Relaxed point defects in BaAl4Se7 (Pmn21)

Each is one defect in a periodic cell, named by the atoms that it adds and removes. Nearby atoms may have rearranged, and its site needn't be the most stable one. Unless it was free, the lattice is the bulk crystal's, which may come from another functional.

Ba in place of one Se atom (Al32Ba9Se55, charge -4), loosely relaxed in r2SCAN:
96
Lattice="0 -13.1392 0 0 -6.5696 12.4945 -15.6039 0 0" pbc="T T T"
Se -5.995 -8.685 0.011
Se -6.025 -2.186 0.005
Se -9.675 -1.786 0.005
Se -3.743 -12.033 0.112
Se -9.741 -8.653 0.111
Se -1.802 -8.623 0.109
Se -3.852 -5.476 0.149
Se -1.917 -2.143 0.137
Ba -0.068 -12.571 0.181
Se -7.538 -12.252 0.169
Se -13.803 -7.749 0.228
Se -7.873 -5.495 0.161
Ba -15.592 -5.053 0.191
Se -13.762 -2.134 0.162
Se -11.659 -5.039 0.254
Al -11.497 -12.199 1.967
Se -13.649 -10.91 2.536
Al -1.844 -8.781 2.468
Al -13.74 -8.554 2.479
Al -13.704 -2.179 2.487
Al -1.892 -2.176 2.534
Al -3.833 -11.952 2.577
Al -3.882 -5.422 2.596
Al -11.719 -5.257 2.711
Ba -8.04 -14.128 3.218
Se -9.607 -11.136 3.168
Se -5.942 -11.148 3.214
Se -1.757 -11.041 3.181
Ba -8.066 -7.66 3.247
Se -5.997 -4.652 3.232
Se -1.822 -4.445 3.205
Se -3.955 -14.288 3.258
Se -0.012 -14.087 3.276
Se -3.922 -7.758 3.25
Se -0.072 -7.503 3.333
Se -13.837 -4.424 3.289
Se -11.672 -14.308 3.355
Se -11.677 -7.595 3.362
Se -9.607 -4.497 3.391
Al -9.658 -11.005 5.508
Al -5.935 -11.03 5.582
Al -5.941 -4.468 5.602
Al -11.67 -14.374 5.748
Al -3.945 -14.425 5.712
Al -3.927 -7.832 5.696
Al -9.719 -4.428 5.789
Al -11.674 -7.731 5.874
Se -6.04 -15.331 6.247
Se -13.816 -8.663 6.249
Se -9.562 -8.743 6.214
Se -7.808 -12.249 6.347
Se -5.991 -8.771 6.296
Se -9.581 -15.265 6.396
Se -1.825 -15.261 6.353
Se -13.821 -15.155 6.379
Se -3.857 -12.084 6.397
Se -11.731 -12.002 6.366
Se -1.821 -8.631 6.353
Se -7.789 -5.697 6.388
Se -3.864 -5.503 6.381
Ba -15.473 -5.543 6.491
Ba -0.032 -12.292 6.554
Se -11.708 -5.465 6.632
Al -13.672 -8.807 8.624
Al -13.828 -15.365 8.717
Al -1.777 -15.424 8.722
Al -1.873 -8.796 8.712
Al -3.881 -12.051 8.836
Al -11.717 -11.876 8.803
Al -3.866 -5.435 8.833
Se -13.921 -17.655 9.233
Se -11.56 -8.058 9.294
Se -1.769 -17.695 9.39
Se -13.863 -11.072 9.352
Se -1.825 -11.059 9.426
Al -11.614 -5.654 9.434
Se -5.941 -17.701 9.455
Se -9.454 -17.606 9.487
Se -3.875 -14.382 9.497
Se -0.028 -14.088 9.55
Se -6.002 -11.301 9.49
Se -9.603 -11.118 9.535
Se -3.95 -7.787 9.497
Se -15.574 -7.612 9.466
Se -11.702 -14.198 9.569
Ba -7.901 -7.49 9.583
Ba -8.093 -14.252 9.709
Al -5.82 -17.517 11.813
Al -5.925 -11.027 11.844
Al -9.662 -18.066 11.896
Ba -12.497 -17.019 11.943
Al -3.887 -14.373 11.936
Al -9.638 -10.628 11.89
Al -3.972 -7.793 11.943
Al -11.542 -13.867 12.019
Al -11.773 -6.896 12.088

Ba in place of one Se atom (Al32Ba9Se55, charge +1, atomic moments summing to 0.4 μB), relaxed in r2SCAN:
96
Lattice="0 -13.1392 0 0 -6.5696 12.4945 -15.6039 0 0" pbc="T T T"
Se -7.834 -12.199 0.068
Se -3.875 -12.073 0.137
Se -11.741 -11.891 0.071
Se -5.995 -8.734 0.095
Se -1.768 -8.576 0.117
Se -7.858 -5.636 0.117
Se -11.744 -5.397 0.096
Se -6.051 -2.156 0.061
Se -9.627 -2.079 0.07
Se -1.849 -2.082 0.107
Se -13.792 -1.947 0.061
Se -3.88 -5.469 0.173
Ba -15.436 -5.641 0.307
Al -13.383 -9.086 2.17
Al -13.691 -2.057 2.422
Al -11.617 -11.274 2.48
Al -1.726 -8.798 2.466
Al -11.662 -5.287 2.544
Al -1.862 -2.245 2.474
Al -3.842 -12.071 2.576
Al -3.802 -5.447 2.609
Se -1.771 -11.082 3.099
Se -1.686 -4.528 3.148
Se -0.023 -14.085 3.215
Se -11.896 -13.761 3.234
Se -5.884 -11.187 3.239
Se -9.358 -10.988 3.196
Se -11.564 -7.624 3.194
Se -5.904 -4.639 3.234
Se -9.575 -4.419 3.171
Se -13.711 -4.315 3.171
Se -3.914 -14.382 3.301
Ba -7.875 -14.078 3.26
Se -15.284 -7.879 3.253
Se -3.774 -7.777 3.277
Ba -7.907 -7.526 3.285
Ba -14.392 -11.197 4.286
Al -9.675 -4.314 5.541
Al -11.728 -14.175 5.628
Al -5.891 -10.992 5.6
Al -9.553 -10.867 5.563
Al -11.601 -7.7 5.634
Al -5.918 -4.447 5.592
Al -3.882 -7.855 5.705
Al -3.956 -14.423 5.751
Se -9.669 -15.166 6.175
Se -6.043 -15.323 6.289
Se -13.857 -14.911 6.334
Se -11.664 -11.847 6.334
Se -5.983 -8.726 6.26
Se -9.552 -8.623 6.309
Se -13.702 -8.534 6.347
Se -7.839 -5.597 6.335
Se -11.735 -5.378 6.315
Se -1.878 -15.309 6.436
Se -7.769 -12.195 6.37
Se -1.795 -8.74 6.384
Ba -0.042 -5.626 6.382
Se -3.848 -5.517 6.398
Se -3.86 -12.09 6.471
Ba -0.506 -12.373 7.138
Al -13.704 -15.284 8.673
Al -13.696 -8.75 8.725
Al -1.934 -15.445 8.816
Al -11.717 -11.866 8.783
Al -1.9 -8.788 8.76
Al -3.919 -5.452 8.836
Al -11.718 -5.34 8.759
Al -3.951 -11.988 8.931
Se -13.832 -17.573 9.263
Se -1.823 -17.705 9.444
Se -9.618 -17.638 9.384
Se -11.623 -14.215 9.394
Se -13.832 -11.019 9.392
Se -0.003 -7.534 9.429
Se -5.983 -17.707 9.478
Se -6.037 -11.152 9.52
Se -9.63 -11.044 9.465
Se -3.976 -7.776 9.517
Se -11.663 -7.66 9.507
Ba -7.867 -7.527 9.54
Se -3.96 -14.333 9.572
Se -0.039 -14.256 9.639
Ba -7.829 -14.096 9.558
Se -1.937 -10.99 9.665
Al -9.673 -17.503 11.752
Al -11.604 -14.277 11.833
Al -9.686 -10.904 11.838
Al -5.936 -17.552 11.854
Al -5.958 -11 11.902
Al -3.919 -14.372 12.026
Al -3.965 -7.84 11.969
Al -11.68 -7.676 11.971
Ba -0.174 -18.78 12.35
Se -13.696 -15.145 12.389
Se -9.565 -15.244 12.466

Ba in place of one Se atom (Al32Ba9Se55, charge +3, atomic moments summing to 0.4 μB), relaxed in r2SCAN:
96
Lattice="0 -13.1392 0 0 -6.5696 12.4945 -15.6039 0 0" pbc="T T T"
Se -9.541 -2.201 0.035
Se -11.738 -5.344 0.133
Se -3.908 -5.284 0.137
Se -13.786 -2.104 0.142
Se -1.8 -2.131 0.132
Se -3.847 -12.266 0.157
Ba -15.546 -12.234 0.225
Se -11.742 -12.19 0.182
Se -7.788 -12.165 0.213
Se -13.769 -8.505 0.276
Se -9.941 -8.829 0.395
Se -1.663 -8.208 0.368
Se -5.349 -8.953 0.485
Al -12.159 -9.493 1.796
Al -3.277 -9.131 1.868
Al -13.8 -2.27 2.529
Al -1.824 -2.323 2.518
Al -3.937 -12.189 2.602
Al -11.799 -12.052 2.635
Al -11.718 -5.353 2.58
Al -3.959 -5.284 2.59
Se -2.029 -10.831 2.945
Se -13.865 -10.993 3.122
Se -5.987 -11.256 3.237
Se -13.888 -4.595 3.154
Se -1.77 -4.625 3.176
Se -3.902 -14.468 3.323
Se -11.732 -14.4 3.311
Ba -7.854 -14.211 3.302
Se -0.037 -14.117 3.274
Se -9.661 -11.262 3.267
Ba -15.279 -8.048 3.304
Se -9.647 -4.5 3.278
Se -6.025 -4.395 3.283
Se -11.761 -7.626 3.375
Se -4.229 -7.542 3.395
Ba -7.824 -7.409 3.498
Al -9.697 -10.986 5.607
Al -5.907 -10.988 5.595
Al -11.699 -14.372 5.744
Al -9.686 -4.381 5.661
Al -5.948 -4.343 5.667
Al -3.907 -14.377 5.766
Al -11.635 -7.741 5.786
Al -3.973 -7.711 5.797
Se -1.762 -8.42 6.223
Se -9.6 -15.249 6.321
Se -7.801 -12.209 6.332
Se -3.817 -12.018 6.344
Se -9.589 -8.731 6.335
Se -13.817 -8.478 6.315
Se -6.003 -15.226 6.377
Se -11.772 -12.022 6.387
Se -5.993 -8.752 6.376
Se -7.804 -5.597 6.438
Se -13.783 -15.205 6.469
Se -1.802 -15.188 6.462
Ba -15.535 -12.273 6.499
Se -11.74 -5.41 6.466
Se -3.886 -5.379 6.471
Ba -0.022 -5.185 6.851
Al -1.832 -8.656 8.615
Al -13.767 -8.667 8.695
Al -13.7 -15.281 8.849
Al -1.875 -15.268 8.836
Al -11.711 -11.882 8.816
Al -3.891 -11.871 8.775
Al -11.709 -5.34 8.922
Al -3.898 -5.319 8.92
Ba -7.863 -14 9.136
Se -13.818 -10.953 9.324
Se -1.783 -10.938 9.272
Se -9.621 -11.052 9.441
Se -5.998 -11.09 9.408
Se -11.611 -14.216 9.526
Se -3.958 -14.2 9.533
Se -11.683 -7.712 9.491
Se -3.908 -7.702 9.459
Se -0.011 -7.445 9.508
Se -9.624 -17.618 9.571
Se -5.984 -17.595 9.573
Se -13.764 -17.524 9.595
Se -1.852 -17.499 9.625
Se -15.589 -14.045 9.594
Ba -7.821 -7.543 9.566
Al -9.613 -11.035 11.823
Al -6.02 -11.022 11.783
Al -5.836 -17.683 11.914
Al -9.719 -17.607 11.932
Al -11.759 -14.198 11.922
Al -3.716 -14.111 11.901
Al -3.932 -7.983 11.899
Al -11.652 -7.923 11.938
Ba -0.002 -11.595 12.176
Se -7.797 -12.426 12.489
Se -6.068 -8.757 12.479

Ba in place of one Se atom (Al32Ba9Se55, charge -1, atomic moments summing to 0.4 μB), relaxed in r2SCAN:
96
Lattice="0 -13.1392 0 0 -6.5696 12.4945 -15.6039 0 0" pbc="T T T"
Se -5.945 -8.765 0.118
Se -1.779 -8.709 0.119
Se -7.686 -5.678 0.098
Se -11.691 -5.301 0.117
Se -5.964 -2.18 0.109
Se -7.844 -12.162 0.192
Se -3.892 -12.123 0.221
Ba -0.054 -5.576 0.151
Se -3.801 -5.523 0.18
Se -9.353 -2.224 0.225
Se -1.853 -2.239 0.172
Se -13.579 -1.73 0.162
Al -11.266 -0.849 0.196
Ba -0.573 -12.396 0.441
Al -11.277 -11.934 1.956
Al -13.641 -8.82 2.312
Al -1.823 -8.816 2.492
Al -13.629 -2.077 2.5
Se -13.576 -11.153 2.587
Al -3.87 -5.472 2.625
Al -11.708 -5.342 2.565
Al -1.841 -2.302 2.569
Al -3.859 -12.041 2.682
Se -13.808 -4.4 3.061
Se -11.648 -7.712 3.199
Se -15.511 -7.612 3.165
Se -9.568 -4.589 3.203
Se -1.774 -4.573 3.224
Se -3.903 -14.384 3.31
Ba -7.936 -14.105 3.329
Se -0.021 -14.134 3.294
Se -5.948 -11.225 3.283
Se -1.788 -11.065 3.27
Se -9.479 -11.034 3.29
Se -3.886 -7.801 3.283
Ba -7.935 -7.662 3.273
Se -5.969 -4.667 3.266
Se -11.587 -14.238 3.364
Al -5.913 -11.033 5.649
Al -9.627 -10.941 5.64
Al -5.932 -4.463 5.632
Al -9.628 -4.383 5.565
Al -11.623 -14.294 5.73
Al -3.946 -7.855 5.73
Al -11.694 -7.792 5.657
Al -3.913 -14.431 5.754
Se -11.735 -5.412 6.168
Se -5.998 -15.334 6.317
Se -13.806 -14.957 6.276
Se -6.024 -8.761 6.282
Se -9.62 -8.667 6.318
Se -13.817 -8.579 6.294
Ba -0.136 -5.652 6.276
Se -9.579 -15.294 6.367
Se -1.808 -15.252 6.395
Se -7.792 -12.231 6.437
Se -3.835 -12.092 6.428
Se -11.699 -11.941 6.378
Se -1.831 -8.665 6.37
Se -7.821 -5.64 6.423
Se -3.876 -5.521 6.436
Ba -0.047 -12.126 6.516
Al -13.74 -15.172 8.61
Al -11.754 -5.351 8.562
Al -13.678 -8.665 8.686
Al -1.872 -15.378 8.763
Al -11.698 -11.834 8.814
Al -1.849 -8.749 8.752
Se -13.937 -17.512 8.897
Al -3.836 -11.984 8.873
Al -3.925 -5.433 8.885
Se -1.764 -11.022 9.445
Se -13.79 -10.935 9.398
Se -6.03 -17.761 9.539
Se -1.856 -17.63 9.487
Se -3.922 -14.32 9.546
Se -11.658 -14.179 9.452
Se -0.036 -14.059 9.491
Se -5.912 -11.136 9.491
Se -9.589 -11.041 9.512
Se -3.926 -7.771 9.54
Se -15.6 -7.493 9.481
Se -11.768 -7.517 9.548
Ba -7.794 -14.099 9.562
Se -9.975 -17.487 9.705
Ba -8.31 -7.309 9.798
Ba -12.884 -18.149 11.769
Al -5.957 -17.584 11.903
Al -11.534 -14.167 11.899
Al -9.56 -10.974 11.89
Al -5.85 -10.981 11.854
Al -3.884 -14.425 11.988
Al -3.915 -7.88 11.973
Al -9.884 -17.448 12.33
Se -13.679 -14.97 12.456
Se -9.441 -15.044 12.455

Ba in place of one Se atom (Al32Ba9Se55, charge -3, atomic moments summing to 0.3 μB), relaxed in r2SCAN:
96
Lattice="0 -13.1392 0 0 -6.5696 12.4945 -15.6039 0 0" pbc="T T T"
Se -5.974 -8.677 -0.001
Se -3.697 -12.015 0.118
Se -9.679 -8.578 0.11
Se -1.779 -8.592 0.109
Se -7.836 -5.51 0.117
Se -3.838 -5.46 0.136
Se -1.874 -2.138 0.123
Se -13.725 -2.039 0.147
Ba -0.118 -12.488 0.201
Se -7.421 -12.3 0.159
Se -13.783 -7.748 0.248
Se -11.666 -4.985 0.245
Ba -0.096 -5.151 0.255
Al -11.691 -12.291 2.193
Al -1.87 -8.753 2.474
Al -13.705 -8.498 2.534
Al -13.764 -2.193 2.48
Al -1.91 -2.158 2.517
Al -3.85 -11.917 2.579
Al -3.912 -5.397 2.587
Se -13.713 -10.876 2.67
Al -11.734 -5.278 2.719
Se -9.698 -11.284 3.091
Ba -8.107 -7.535 3.126
Se -3.976 -14.261 3.238
Ba -7.946 -14.17 3.182
Se -5.959 -11.105 3.202
Se -1.783 -11.004 3.203
Se -3.956 -7.735 3.234
Se -6.027 -4.61 3.205
Se -13.898 -4.448 3.198
Se -1.865 -4.414 3.217
Se -0.033 -14.07 3.275
Se -0.089 -7.456 3.3
Se -9.612 -4.425 3.292
Se -11.73 -14.412 3.423
Se -11.669 -7.586 3.401
Al -9.697 -11.048 5.448
Al -5.959 -10.984 5.571
Al -5.988 -4.458 5.581
Al -3.966 -14.382 5.69
Al -3.935 -7.811 5.681
Al -9.77 -4.434 5.683
Al -11.68 -14.42 5.817
Se -9.489 -8.781 6.044
Se -6.038 -15.321 6.241
Se -13.813 -8.768 6.19
Al -11.638 -7.745 6.161
Se -1.846 -15.175 6.329
Se -7.821 -12.255 6.28
Se -5.982 -8.743 6.319
Se -1.816 -8.591 6.329
Se -3.897 -5.473 6.33
Se -9.604 -15.311 6.435
Se -13.81 -15.215 6.437
Se -3.889 -12.051 6.361
Se -11.752 -12.044 6.376
Ba -15.285 -5.678 6.388
Se -7.848 -5.674 6.368
Se -11.806 -5.389 6.382
Ba -15.562 -12.271 6.528
Al -13.722 -8.88 8.573
Al -1.836 -15.391 8.695
Al -1.853 -8.778 8.682
Al -13.707 -15.41 8.79
Al -3.882 -12.014 8.798
Al -11.72 -11.922 8.819
Se -11.52 -8.029 8.837
Al -3.851 -5.406 8.761
Se -1.747 -17.672 9.316
Se -13.785 -17.703 9.426
Se -5.918 -17.675 9.433
Se -13.852 -11.108 9.387
Se -1.811 -11.051 9.387
Se -15.542 -7.612 9.444
Se -3.883 -14.338 9.49
Se -15.598 -14.171 9.513
Se -5.992 -11.254 9.458
Se -9.616 -11.125 9.506
Se -3.908 -7.736 9.494
Se -9.651 -17.828 9.599
Se -11.674 -14.224 9.614
Ba -7.828 -7.502 9.564
Ba -8.057 -14.19 9.741
Al -11.705 -5.921 9.92
Al -5.765 -17.503 11.792
Al -5.9 -11.005 11.814
Al -3.871 -14.355 11.933
Al -9.619 -10.64 11.87
Al -3.932 -7.777 11.937
Al -9.584 -18.106 12.059
Al -11.512 -13.814 12.075
Ba -12.414 -16.99 12.158
Se -9.665 -8.345 12.414
Al -11.809 -6.929 12.393
Se -5.984 -8.748 12.487

Al in place of one Se atom (Al33Ba8Se55, charge +1), relaxed in r2SCAN:
96
Lattice="0 -13.1392 0 0 -6.5696 12.4945 -15.6039 0 0" pbc="T T T"
Ba -0.586 -11.912 0.012
Se -9.603 -9.075 0.002
Se -6.045 -8.796 0.041
Ba -0.364 -5.347 0.04
Se -7.81 -12.384 0.07
Se -1.836 -8.61 0.072
Se -11.795 -5.707 0.077
Se -7.897 -5.743 0.111
Se -9.707 -2.209 0.111
Se -6.027 -2.244 0.053
Se -1.804 -2.069 0.119
Se -3.95 -12.117 0.177
Se -13.46 -9.435 0.177
Se -3.922 -5.532 0.158
Se -13.465 -0.634 0.189
Al -12.105 -11.578 0.519
Al -13.607 -1.757 2.404
Al -1.857 -8.691 2.456
Al -11.783 -5.292 2.483
Al -1.836 -2.164 2.511
Al -3.885 -11.934 2.633
Al -13.715 -8.878 2.586
Al -3.895 -5.359 2.611
Se -13.828 -4.106 2.618
Al -11.666 -11.732 2.947
Se -15.514 -7.41 2.976
Se -0.02 -13.945 3.186
Se -1.81 -10.948 3.157
Se -11.718 -7.633 3.242
Se -9.666 -4.51 3.151
Se -6 -4.544 3.206
Se -1.804 -4.437 3.181
Se -3.906 -14.273 3.288
Se -5.991 -11.136 3.266
Se -3.92 -7.695 3.269
Ba -7.883 -7.581 3.334
Se -11.54 -14.139 3.402
Ba -7.856 -14.053 3.371
Se -9.5 -10.963 3.438
Se -13.801 -10.949 3.647
Al -9.679 -4.397 5.523
Al -5.913 -10.996 5.642
Al -5.929 -4.4 5.57
Al -3.895 -14.362 5.729
Al -11.69 -7.753 5.695
Al -3.919 -7.784 5.712
Al -11.637 -14.343 5.808
Al -9.606 -10.93 5.786
Se -11.799 -5.388 6.241
Se -9.557 -15.306 6.316
Se -5.983 -15.283 6.289
Se -13.771 -15.186 6.334
Se -5.997 -8.718 6.297
Se -1.804 -8.602 6.338
Se -7.809 -5.657 6.263
Se -1.777 -15.172 6.368
Ba -15.57 -12.177 6.441
Se -3.834 -12.021 6.402
Se -9.611 -8.634 6.369
Se -13.796 -8.536 6.398
Se -3.862 -5.452 6.39
Se -7.755 -12.227 6.477
Se -11.69 -12.016 6.519
Ba -0.026 -5.631 6.51
Al -13.712 -15.372 8.698
Al -1.846 -15.302 8.735
Al -1.859 -8.767 8.709
Al -11.661 -5.38 8.665
Al -3.9 -11.988 8.841
Al -13.722 -8.726 8.761
Al -3.896 -5.416 8.829
Al -11.744 -11.959 8.943
Se -9.533 -17.771 9.301
Se -13.729 -17.644 9.38
Se -1.808 -17.598 9.373
Se -1.807 -11.045 9.386
Se -11.583 -7.705 9.356
Ba -7.687 -7.691 9.418
Se -5.996 -17.745 9.456
Se -11.656 -14.343 9.511
Se -3.938 -14.326 9.508
Ba -7.824 -14.228 9.507
Se -6.007 -11.197 9.499
Se -9.624 -11.144 9.496
Se -13.803 -10.968 9.525
Se -3.926 -7.753 9.524
Se -0.013 -7.536 9.534
Se -15.546 -14.15 9.563
Al -9.744 -17.909 11.659
Al -11.279 -7.287 11.69
Al -5.997 -17.625 11.828
Al -9.76 -11.044 11.847
Al -11.593 -14.605 11.919
Al -3.978 -14.434 11.947
Al -5.999 -11.073 11.869
Al -3.954 -7.894 11.972

Al in place of one Se atom (Al33Ba8Se55, charge +3), relaxed in r2SCAN:
96
Lattice="0 -13.1392 0 0 -6.5696 12.4945 -15.6039 0 0" pbc="T T T"
Se -9.59 -2.101 0.019
Se -6.012 -2.097 0.013
Ba -15.601 -12.219 0.093
Se -7.801 -12.174 0.137
Se -9.649 -8.699 0.096
Se -5.955 -8.695 0.092
Se -7.801 -5.624 0.088
Se -11.747 -5.366 0.117
Se -3.857 -5.362 0.114
Se -13.792 -2.049 0.1
Se -1.811 -2.047 0.098
Se -11.773 -12.026 0.153
Se -3.83 -12.024 0.153
Se -13.888 -8.41 0.16
Se -1.718 -8.404 0.153
Al -13.523 -8.869 2.39
Al -2.099 -8.869 2.376
Al -11.742 -5.316 2.549
Al -3.865 -5.307 2.545
Al -13.768 -2.247 2.487
Al -1.839 -2.246 2.484
Al -11.708 -12.04 2.589
Al -3.897 -12.037 2.589
Se -13.835 -11.054 3.141
Se -1.77 -11.044 3.141
Se -13.881 -4.54 3.133
Se -1.726 -4.537 3.132
Se -9.647 -11.157 3.227
Se -5.955 -11.149 3.226
Se -3.949 -7.665 3.245
Ba -7.804 -7.516 3.242
Se -9.638 -4.552 3.236
Se -5.969 -4.544 3.236
Se -11.702 -14.361 3.279
Se -3.904 -14.357 3.279
Ba -7.799 -14.137 3.303
Se -0.002 -14.11 3.256
Se -11.66 -7.673 3.251
Al 0.001 -8.53 4.514
Al -9.687 -10.999 5.594
Al -5.915 -10.996 5.594
Al -9.67 -4.406 5.614
Al -5.935 -4.405 5.615
Al -11.652 -14.378 5.726
Al -3.95 -14.373 5.726
Al -11.635 -7.728 5.666
Al -3.971 -7.719 5.66
Se -9.583 -15.288 6.318
Se -6.017 -15.287 6.32
Se -9.634 -8.729 6.297
Se -5.966 -8.726 6.298
Se -13.823 -8.58 6.257
Se -1.773 -8.548 6.258
Se -13.757 -15.204 6.416
Se -1.845 -15.2 6.416
Se -7.8 -12.213 6.352
Se -11.767 -12.037 6.38
Se -3.832 -12.031 6.377
Se -7.802 -5.665 6.351
Se -11.772 -5.43 6.395
Se -3.829 -5.424 6.392
Ba -15.596 -12.421 6.515
Ba -15.6 -4.997 6.607
Al -13.774 -8.71 8.748
Al -13.706 -15.29 8.801
Al -1.896 -15.289 8.8
Al -11.699 -11.921 8.822
Al -3.902 -11.916 8.818
Al -1.822 -8.705 8.752
Al -11.732 -5.358 8.85
Al -3.871 -5.355 8.847
Se -13.837 -10.993 9.294
Se -1.762 -10.991 9.286
Se -5.985 -11.074 9.45
Se -15.598 -7.397 9.406
Se -9.636 -17.69 9.497
Se -5.967 -17.691 9.496
Se -13.789 -17.543 9.507
Se -1.813 -17.543 9.504
Se 0.001 -14.058 9.517
Se -9.617 -11.076 9.452
Se -11.696 -7.718 9.468
Se -3.904 -7.716 9.463
Se -11.666 -14.24 9.558
Se -3.936 -14.236 9.552
Ba -7.801 -14.084 9.553
Ba -7.804 -7.498 9.583
Al -9.658 -10.937 11.826
Al -5.947 -10.934 11.824
Al -9.689 -17.531 11.871
Al -5.914 -17.529 11.87
Al -11.68 -7.79 11.939
Al -3.922 -7.787 11.934
Al -11.69 -14.275 12
Al -3.916 -14.269 11.993
Ba -15.6 -11.754 12.317

Al in place of one Se atom (Al33Ba8Se55, charge +5), relaxed in r2SCAN:
96
Lattice="0 -13.1392 0 0 -6.5696 12.4945 -15.6039 0 0" pbc="T T T"
Se -6.151 -8.784 0.026
Se -7.849 -5.778 0.038
Se -1.938 -8.69 0.106
Se -13.879 -8.118 0.058
Ba -0.496 -5.377 0.133
Se -11.651 -5.195 0.127
Se -6.07 -2.222 0.093
Se -13.781 -1.638 0.131
Se -7.722 -12.261 0.169
Se -3.88 -12.143 0.214
Se -3.938 -5.53 0.203
Se -1.869 -2.154 0.172
Se -10.396 -9.216 0.272
Se -13.478 -11.002 2.074
Al -1.973 -8.823 2.467
Al -13.753 -8.525 2.48
Al -13.782 -2.135 2.48
Al -11.733 -5.268 2.618
Al -1.877 -2.181 2.569
Al -3.846 -11.975 2.672
Al -3.919 -5.388 2.651
Se -13.877 -4.427 3.041
Se -9.579 -11.169 3.175
Se -1.747 -11.049 3.197
Se -0.103 -7.536 3.21
Se -1.826 -4.464 3.213
Se -11.677 -14.38 3.331
Se -3.941 -14.306 3.331
Se -0.005 -14.035 3.278
Se -5.943 -11.122 3.254
Se -3.981 -7.726 3.307
Se -11.678 -7.626 3.259
Se -9.634 -4.536 3.317
Se -5.997 -4.522 3.287
Ba -7.621 -14.26 3.441
Al -11.695 -12.013 3.465
Ba -7.641 -7.504 3.481
Al -9.544 -10.954 5.55
Al -5.863 -10.995 5.614
Al -11.684 -7.772 5.73
Al -9.666 -4.432 5.695
Al -5.902 -4.436 5.665
Al -11.663 -14.537 5.78
Al -3.897 -14.387 5.773
Al -3.922 -7.834 5.754
Se -11.732 -12.063 6.145
Ba -0.233 -5.657 6.13
Se -13.794 -8.677 6.174
Se -7.749 -12.247 6.335
Se -6 -8.75 6.345
Se -9.585 -8.703 6.252
Se -1.83 -8.71 6.339
Se -9.546 -15.304 6.383
Se -5.977 -15.313 6.354
Se -1.809 -15.246 6.406
Se -3.822 -12.053 6.444
Se -7.778 -5.685 6.403
Se -3.834 -5.501 6.424
Se -13.737 -15.381 6.547
Se -11.779 -5.448 6.545
Ba -0.223 -12.254 6.564
Al -13.779 -8.751 8.545
Al -11.714 -11.785 8.735
Al -1.827 -8.742 8.71
Al -1.87 -15.357 8.774
Al -13.683 -15.24 8.899
Al -3.835 -11.925 8.889
Al -3.788 -5.414 8.869
Al -11.57 -5.465 8.976
Ba -7.505 -14.032 9.208
Se -9.423 -17.728 9.334
Se -9.573 -11.061 9.342
Se -13.804 -10.984 9.343
Se -1.691 -17.62 9.412
Se -11.553 -14.145 9.416
Se -11.635 -7.834 9.372
Ba -7.528 -7.716 9.366
Se -15.548 -7.435 9.358
Se -5.883 -17.711 9.489
Se -3.926 -14.269 9.538
Se -5.931 -11.061 9.493
Se -1.748 -11.001 9.469
Se -0.007 -14.096 9.578
Se -3.881 -7.741 9.558
Se -13.353 -17.456 10.22
Al -9.138 -17.438 11.578
Al -9.538 -10.941 11.736
Al -11.713 -8.39 11.69
Al -5.836 -17.592 11.845
Al -11.722 -13.938 11.777
Al -5.964 -11.048 11.872
Al -4.042 -14.416 11.979
Al -3.98 -7.904 12.002
Al -12.613 -16.703 12.435
Ba -0.543 -18.81 12.485
Se -9.564 -8.66 12.454

Al in place of one Se atom (Al33Ba8Se55, charge -1), relaxed in r2SCAN:
96
Lattice="0 -13.1392 0 0 -6.5696 12.4945 -15.6039 0 0" pbc="T T T"
Se -5.949 -8.674 0.02
Se -1.768 -8.51 0.017
Se -6.06 -2.064 0.013
Se -7.782 -12.16 0.075
Se -3.832 -11.978 0.112
Se -7.879 -5.478 0.142
Se -3.905 -5.399 0.121
Ba -0.132 -5.285 0.111
Se -13.869 -2.275 0.139
Se -1.89 -2.055 0.115
Se -9.871 -1.999 0.068
Al -11.886 -11.609 0.2
Se -13.309 -9.401 0.181
Se -11.869 -5.577 0.188
Ba -15.537 -12.431 0.272
Al -1.816 -8.745 2.371
Al -13.719 -2.226 2.507
Al -1.889 -2.188 2.497
Al -3.877 -11.928 2.556
Al -13.669 -8.952 2.566
Al -11.783 -5.443 2.632
Al -3.886 -5.395 2.563
Al -11.805 -11.895 2.667
Se -15.482 -7.5 2.969
Se -1.784 -11.002 3.098
Ba -7.97 -14.033 3.244
Se -5.997 -11.152 3.219
Se -3.875 -7.731 3.22
Se -9.671 -4.594 3.213
Se -5.991 -4.596 3.197
Se -1.806 -4.462 3.158
Se -11.689 -14.289 3.319
Se -3.935 -14.266 3.255
Se -0.001 -14.119 3.255
Se -11.635 -7.779 3.293
Ba -7.878 -7.609 3.289
Se -13.821 -4.466 3.272
Se -9.642 -11.087 3.37
Se -13.876 -11.057 3.538
Al -5.923 -10.97 5.59
Al -9.677 -4.413 5.587
Al -5.931 -4.406 5.562
Al -11.674 -14.385 5.732
Al -3.924 -14.334 5.701
Al -9.653 -10.969 5.708
Al -11.665 -7.794 5.747
Al -3.905 -7.774 5.663
Se -6.004 -15.276 6.245
Se -5.989 -8.695 6.24
Se -9.573 -15.283 6.265
Se -1.804 -15.122 6.35
Se -13.809 -8.567 6.331
Se -1.784 -8.551 6.318
Se -7.795 -5.662 6.304
Se -3.862 -5.44 6.349
Se -13.778 -15.201 6.397
Ba -15.526 -12.163 6.448
Se -7.765 -12.203 6.433
Se -3.853 -11.992 6.371
Se -9.601 -8.703 6.402
Ba -15.51 -5.537 6.445
Se -11.735 -5.453 6.385
Se -11.708 -12.061 6.479
Al -1.847 -15.295 8.72
Al -13.726 -8.727 8.689
Al -1.856 -8.717 8.691
Al -13.716 -15.347 8.764
Al -3.877 -11.914 8.814
Al -11.647 -5.381 8.846
Al -3.853 -5.36 8.794
Al -11.749 -11.954 8.9
Se -5.947 -17.674 9.443
Se -13.757 -17.622 9.41
Se -9.536 -17.64 9.356
Se -1.767 -17.572 9.363
Se -13.835 -10.993 9.398
Se -1.783 -10.993 9.366
Se -3.924 -14.248 9.478
Se -15.568 -14.095 9.535
Se -5.971 -11.08 9.476
Se -11.674 -7.729 9.464
Se -3.919 -7.695 9.489
Se -15.593 -7.502 9.491
Se -11.671 -14.296 9.558
Ba -7.793 -14.028 9.58
Se -9.676 -11.092 9.555
Ba -7.925 -7.469 9.643
Al -9.676 -17.472 11.779
Al -5.912 -17.517 11.816
Al -5.974 -10.9 11.849
Al -3.892 -14.306 11.919
Al -9.827 -10.854 11.92
Al -3.967 -7.735 11.936
Al -12 -7.497 11.912
Al -11.53 -14.464 11.99
Se -9.352 -15.151 12.408
